Relaxed surfaces of TlS (I4/mcm)

Miller indices refer to the conventional cell with roughly a = 7.7 Å, c = 6.8 Å. A slab's termination, or an adsorbate's site, needn't be the most stable one. Unless it was free, the lattice is the bulk crystal's, which may come from another functional.

A (110) slab (24 S and 24 Tl atoms), relaxed in r2SCAN+rVV10:
48
Lattice="6.855 0 0 0 10.9751 0 0 0 30.8626" pbc="T T F"
Tl 1.714 0 7.535
Tl 1.714 5.488 7.535
S 0.178 2.744 8.053
S 3.25 8.231 8.053
Tl 5.17 2.744 9.731
Tl 5.112 8.231 9.731
S 3.423 0.844 9.902
S 3.423 4.643 9.902
S 0.005 6.332 9.902
S 0.005 10.131 9.902
Tl 1.717 2.744 10.147
Tl 1.71 8.231 10.147
S 6.728 2.744 11.863
S 3.555 8.231 11.863
Tl 5.141 0 12.562
Tl 5.141 5.488 12.562
Tl 1.714 0 12.795
Tl 1.714 5.488 12.795
S 3.4 2.744 13.516
S 0.027 8.231 13.516
S 6.841 0.826 15.431
Tl 1.69 2.744 15.431
Tl 5.122 2.744 15.431
S 6.841 4.662 15.431
S 3.442 6.313 15.431
Tl 1.737 8.231 15.431
Tl 5.161 8.231 15.431
S 3.442 10.149 15.431
S 3.4 2.744 17.347
S 0.027 8.231 17.347
Tl 1.714 0 18.067
Tl 1.714 5.488 18.067
Tl 5.141 0 18.3
Tl 5.141 5.488 18.3
S 6.728 2.744 18.999
S 3.555 8.231 18.999
Tl 1.717 2.744 20.715
Tl 1.71 8.231 20.715
S 3.423 0.844 20.961
S 3.423 4.643 20.961
S 0.005 6.332 20.961
S 0.005 10.131 20.961
Tl 5.17 2.744 21.132
Tl 5.112 8.231 21.132
S 0.178 2.744 22.81
S 3.25 8.231 22.81
Tl 1.714 0 23.328
Tl 1.714 5.488 23.328

A (110) slab (12 S and 12 Tl atoms), relaxed in r2SCAN+rVV10 with the first 11 atoms held:
24
Lattice="6.47 0 0 -2.8385 5.8141 0 0 0 30.0345" pbc="T T F"
S 4.143 1.454 11.859
Tl 0.908 1.454 12.688
Tl 2.724 4.361 12.688
S -0.511 4.361 13.516
Tl 3.235 0 15.431
S 5.768 0.439 15.431
S 2.518 2.468 15.431
Tl -1.419 2.907 15.431
S -0.511 4.361 17.347
Tl 0.908 1.454 18.175
Tl 2.724 4.361 18.175
Tl 0.908 1.454 7.39
Tl 2.724 4.361 7.39
S 4.143 1.454 7.876
S 1.176 3.306 9.667
S -2.199 5.415 9.667
Tl 3.245 0.016 9.934
Tl 5.041 2.891 9.934
S 4.143 1.454 18.788
S 1.097 3.356 20.616
S -2.119 5.365 20.616
Tl 3.242 0.011 20.841
Tl 5.044 2.896 20.841
S 4.143 1.454 22.636

A (100) slab (12 S and 12 Tl atoms), relaxed in r2SCAN+rVV10:
24
Lattice="6.855 0 0 0 7.7606 0 0 0 24.8697" pbc="T T F"
S 3.428 2.48 7.287
S 0 5.28 7.287
Tl 1.714 3.88 8.507
Tl 5.141 3.88 8.507
Tl 1.714 0 8.659
Tl 5.141 0 8.659
S 0 2.487 9.902
S 3.428 5.273 9.902
S 3.428 1.333 11.059
S 0 6.428 11.059
Tl 1.714 0 12.435
Tl 5.141 0 12.435
Tl 1.714 3.88 12.435
Tl 5.141 3.88 12.435
S 0 1.333 13.811
S 3.428 6.428 13.811
S 3.428 2.487 14.968
S 0 5.273 14.968
Tl 1.714 0 16.211
Tl 5.141 0 16.211
Tl 1.714 3.88 16.362
Tl 5.141 3.88 16.362
S 0 2.48 17.583
S 3.428 5.28 17.583

A (301) slab (20 S and 20 Tl atoms), relaxed in r2SCAN+rVV10 with the first 14 atoms held:
40
Lattice="7.7606 0 0 -3.8803 10.9903 0 0 0 26.6157" pbc="T T F"
Tl 0 4.343 11.493
Tl 3.88 4.343 11.493
S -1.355 10.045 12.041
S 5.235 6.425 12.155
Tl 0 1.137 12.703
Tl 3.88 1.137 12.703
S 1.355 6.838 13.251
S 2.526 3.218 13.365
Tl 0 8.92 13.913
Tl 3.88 8.92 13.913
S 6.406 3.632 14.461
S 5.235 0.011 14.575
Tl 0 5.713 15.123
Tl 3.88 5.713 15.123
Tl 4.098 5.819 7.146
S 6.24 0.778 7.19
Tl -0.848 2.86 8.315
S -2.661 8.489 8.411
S -1.264 5.195 8.549
Tl 3.887 10.649 8.932
Tl 3.823 0.107 9.072
S 1.184 1.816 9.611
S 2.465 5.475 9.686
Tl -0.131 7.645 10.224
Tl 3.746 7.578 10.422
S 5.193 2.246 10.798
S 2.451 9.7 10.905
S 1.429 0.356 15.711
S -1.313 7.811 15.818
Tl 0.135 2.479 16.193
Tl 4.011 2.411 16.392
S 1.415 4.582 16.929
S 2.696 8.241 17.005
Tl 0.058 9.95 17.544
Tl 3.874 10.398 17.684
S 5.145 4.861 18.067
S 6.542 1.567 18.205
Tl 4.728 7.197 18.301
S -2.36 9.279 19.425
Tl -0.218 4.238 19.47
